Relaxed point defects in Tb2Sc3Si4 (P21/c)

Each is one defect in a periodic cell, named by the atoms that it adds and removes. Nearby atoms may have rearranged, and its site needn't be the most stable one. Unless it was free, the lattice is the bulk crystal's, which may come from another functional.

One Tb vacancy (Sc18Si24Tb11, net moment 2 μB), relaxed in r2SCAN:
53
Lattice="-2.1874 -7.4059 6.7375 7.3818 -7.4059 -0.021 3.007 0 13.454" pbc="T T T"
Sc 4.963 -6.071 1.656
Sc 1.306 -2.395 1.67
Si 6.47 -8.347 2.488
Si 3.462 -3.953 2.469
Sc 6.288 -11.102 3.348
Tb 3.844 -8.709 3.83
Si 6.008 -6.561 4.156
Si 1.745 -3.427 4.265
Sc 7.631 -8.682 4.995
Sc 3.914 -5.046 5.001
Si 2.354 -7.15 5.841
Si 5.417 -10.201 5.857
Tb 0.214 -4.984 6.279
Sc 5.211 -7.401 6.694
Sc 5.245 -14.748 6.813
Tb 2.774 -9.795 7.223
Tb 2.795 -2.425 7.238
Si 4.939 -11.921 7.535
Si 8.037 -7.672 7.608
Si 0.671 -7.646 7.606
Si 4.966 -4.612 7.552
Sc 6.505 -9.776 8.41
Sc 2.804 -6.075 8.398
Si 4.341 -8.295 9.226
Si 1.293 -3.92 9.226
Tb 6.504 -6.108 9.572
Sc 4.157 -11.149 10.062
Sc 4.077 -3.703 10.081
Tb 1.669 -8.679 10.581
Tb 9.095 -8.682 10.602
Si 3.841 -6.525 10.944
Si 6.981 -10.815 10.972
Sc 5.42 -8.744 11.751
Sc 1.653 -5.064 11.762
Si 3.254 -10.228 12.568
Si 7.548 -7.131 12.555
Si 3.239 -2.818 12.605
Si 0.209 -7.189 12.699
Tb 5.438 -12.44 12.911
Tb 5.409 -4.992 12.94
Sc 3.01 -7.415 13.461
Tb 7.958 -9.822 13.923
Si 5.826 -7.661 14.328
Si 2.765 -4.601 14.308
Sc 4.311 -9.793 15.118
Sc 0.625 -6.089 15.18
Si 6.457 -11.386 15.906
Si 2.164 -8.304 15.985
Tb 4.313 -6.101 16.314
Si 4.737 -10.847 17.698
Si 1.684 -6.507 17.714
Sc 6.896 -12.437 18.487
Sc 3.203 -8.731 18.521

One Sc vacancy (Sc17Si24Tb12), relaxed in r2SCAN:
53
Lattice="-2.1874 -7.4059 6.7375 7.3818 -7.4059 -0.021 3.007 0 13.454" pbc="T T T"
Sc 5.078 -6.135 1.566
Sc 1.269 -2.309 1.636
Si 3.457 -3.983 2.46
Si 6.506 -8.322 2.559
Sc -1.094 -3.703 3.369
Tb 3.872 -8.69 3.861
Si 6.047 -6.513 4.187
Si 1.724 -3.467 4.229
Sc 7.611 -8.74 5.029
Sc 3.881 -5.03 5.042
Si 5.439 -10.218 5.865
Si 2.369 -7.15 5.853
Tb 0.167 -5.074 6.236
Sc 5.207 -7.381 6.72
Tb 2.78 -9.813 7.223
Tb 2.771 -2.414 7.23
Si 4.941 -11.871 7.589
Si 8.025 -7.658 7.591
Si 4.971 -4.595 7.571
Si 0.765 -7.697 7.698
Sc 6.513 -9.749 8.413
Sc 2.812 -6.057 8.407
Si 4.346 -8.282 9.238
Si 1.264 -3.955 9.203
Tb -0.912 -6.136 9.515
Tb 6.526 -6.103 9.594
Sc 4.1 -11.118 10.092
Sc 4.101 -3.694 10.078
Tb 1.676 -8.709 10.576
Tb 9.114 -8.675 10.655
Si 3.856 -6.53 10.932
Si 6.937 -10.857 10.967
Sc 5.39 -8.754 11.764
Sc 1.689 -5.063 11.758
Si 7.436 -7.115 12.472
Si 3.23 -10.217 12.6
Si 0.177 -7.154 12.58
Si 3.26 -2.941 12.581
Tb 5.431 -12.398 12.941
Tb 5.421 -4.999 12.947
Sc 2.995 -7.431 13.45
Tb 8.034 -9.738 13.935
Si 5.833 -7.662 14.318
Si 2.763 -4.594 14.305
Sc 4.32 -9.782 15.129
Sc 0.59 -6.072 15.141
Si 6.477 -11.345 15.942
Si 2.154 -8.299 15.984
Tb 4.329 -6.122 16.31
Si 1.696 -6.49 17.611
Si 4.745 -10.829 17.711
Sc 6.932 -12.503 18.534
Sc 3.124 -8.677 18.604

One Si vacancy (Sc18Si23Tb12, net moment 0.6 μB), relaxed in r2SCAN:
53
Lattice="-2.1874 -7.4059 6.7375 7.3818 -7.4059 -0.021 3.007 0 13.454" pbc="T T T"
Sc 4.981 -6.09 1.66
Sc 1.294 -2.379 1.68
Si 3.441 -3.97 2.446
Si 6.543 -8.28 2.511
Sc -1.09 -3.707 3.382
Tb 3.88 -8.698 3.865
Si 6.069 -6.495 4.209
Si 1.737 -3.44 4.254
Sc 7.6 -8.726 5.038
Sc 3.898 -5.045 5.025
Si 2.368 -7.148 5.824
Si 5.439 -10.211 5.875
Tb 0.23 -5 6.235
Sc -2.183 -7.401 6.742
Sc 5.214 -7.416 6.725
Tb 2.777 -9.816 7.212
Tb 2.811 -2.396 7.185
Si 4.965 -12.009 7.588
Si 0.638 -7.669 7.635
Si 8.017 -7.667 7.597
Si 4.984 -4.614 7.571
Sc 6.556 -9.832 8.415
Sc 2.839 -6.108 8.393
Si 1.345 -3.986 9.112
Si 4.367 -8.361 9.252
Tb -0.855 -6.074 9.595
Tb 6.516 -6.148 9.6
Sc 3.988 -11.106 10.047
Sc 4.089 -3.707 10.071
Tb 9.085 -8.712 10.535
Tb 1.688 -8.687 10.58
Si 3.863 -6.521 10.951
Sc 1.677 -4.956 11.729
Sc 5.396 -8.76 11.823
Si 7.562 -7.176 12.526
Si 0.174 -7.08 12.524
Si 3.255 -10.226 12.582
Si 3.214 -2.796 12.588
Tb 5.41 -5.007 12.947
Tb 5.395 -12.387 12.968
Sc 2.996 -7.383 13.452
Tb 7.998 -9.776 14.034
Si 2.76 -4.595 14.304
Si 5.824 -7.666 14.36
Sc 4.305 -9.784 15.131
Sc 0.601 -6.071 15.128
Si 6.454 -11.371 15.946
Si 2.143 -8.298 15.955
Tb 4.312 -6.108 16.319
Si 4.737 -10.846 17.715
Si 1.672 -6.508 17.676
Sc 6.896 -12.438 18.504
Sc 3.207 -8.727 18.501
